Relaxed crystal structures

MgAl2Se4 (Fd-3m), relaxed in r2SCAN:
{"group": "Fd-3m", "origin": 2, "cell": {"a": 10.76}, "sites": [["Mg", "8a", 0.125, 0.125, 0.125], ["Al", "16d", 0.5, 0.5, 0.5], ["Se", "32e", 0.2614, 0.2614, 0.2614]]}

CaAl2Se4 (R-3m), relaxed in r2SCAN:
{"group": "R-3m", "cell": {"a": 3.972, "c": 40.607}, "sites": [["Ca", "3a", 0, 0, 0], ["Al", "6c", 0, 0, 0.2357], ["Se", "6c", 0, 0, 0.2918], ["Se", "6c", 0, 0, 0.1226]]}

NaAlHfSe4 (C2/m), relaxed in r2SCAN:
{"group": "C2/m", "cell": {"a": 13.202, "b": 3.846, "c": 14.688, "beta": 102.24}, "sites": [["Na", "4i", 0.8296, 0, 0.3999], ["Hf", "4i", 0.2598, 0, 0.1163], ["Al", "4i", 0.5707, 0, 0.3032], ["Se", "4i", 0.8663, 0, 0.0553], ["Se", "4i", 0.6351, 0, 0.1619], ["Se", "4i", 0.3894, 0, 0.2788], ["Se", "4i", 0.139, 0, 0.3966]]}

Mg2Al4Se7S (R3m), relaxed in r2SCAN:
{"group": "R3m", "cell": {"a": 3.871, "c": 78.52}, "sites": [["Mg", "3a", 0, 0, 0], ["Mg", "3a", 0, 0, 0.4984], ["Al", "3a", 0, 0, 0.3777], ["Al", "3a", 0, 0, 0.6191], ["Al", "3a", 0, 0, 0.8793], ["Al", "3a", 0, 0, 0.1176], ["S", "3a", 0, 0, 0.3501], ["Se", "3a", 0, 0, 0.0578], ["Se", "3a", 0, 0, 0.6482], ["Se", "3a", 0, 0, 0.9389], ["Se", "3a", 0, 0, 0.8501], ["Se", "3a", 0, 0, 0.5594], ["Se", "3a", 0, 0, 0.1467], ["Se", "3a", 0, 0, 0.4374]]}

MgAl2Se4 (I-4), relaxed in r2SCAN:
{"group": "I-4", "cell": {"a": 5.77, "c": 10.749}, "sites": [["Mg", "2a", 0, 0, 0], ["Al", "2b", 0, 0, 0.5], ["Al", "2c", 0, 0.5, 0.25], ["Se", "8g", 0.236, 0.2364, 0.3669]]}

MgAl2Se4 (Pnma), relaxed in r2SCAN:
{"group": "Pnma", "cell": {"a": 13.239, "b": 7.632, "c": 6.251}, "sites": [["Al", "4a", 0, 0, 0], ["Mg", "4c", 0.2641, 0.25, 1.0009], ["Al", "4c", 0.0849, 0.25, 0.4079], ["Se", "4c", 0.0853, 0.25, 0.7874], ["Se", "4c", 0.4247, 0.25, 0.271], ["Se", "8d", 0.1596, 0.0031, 0.2393]]}

MgAl2Se4 (P-3m1), relaxed in r2SCAN:
{"group": "P-3m1", "cell": {"a": 3.891, "c": 13.16}, "sites": [["Mg", "1a", 0, 0, 0], ["Al", "2d", "1/3", "2/3", 0.2829], ["Se", "2d", "1/3", "2/3", 0.1091], ["Se", "2d", "1/3", "2/3", 0.6376]]}
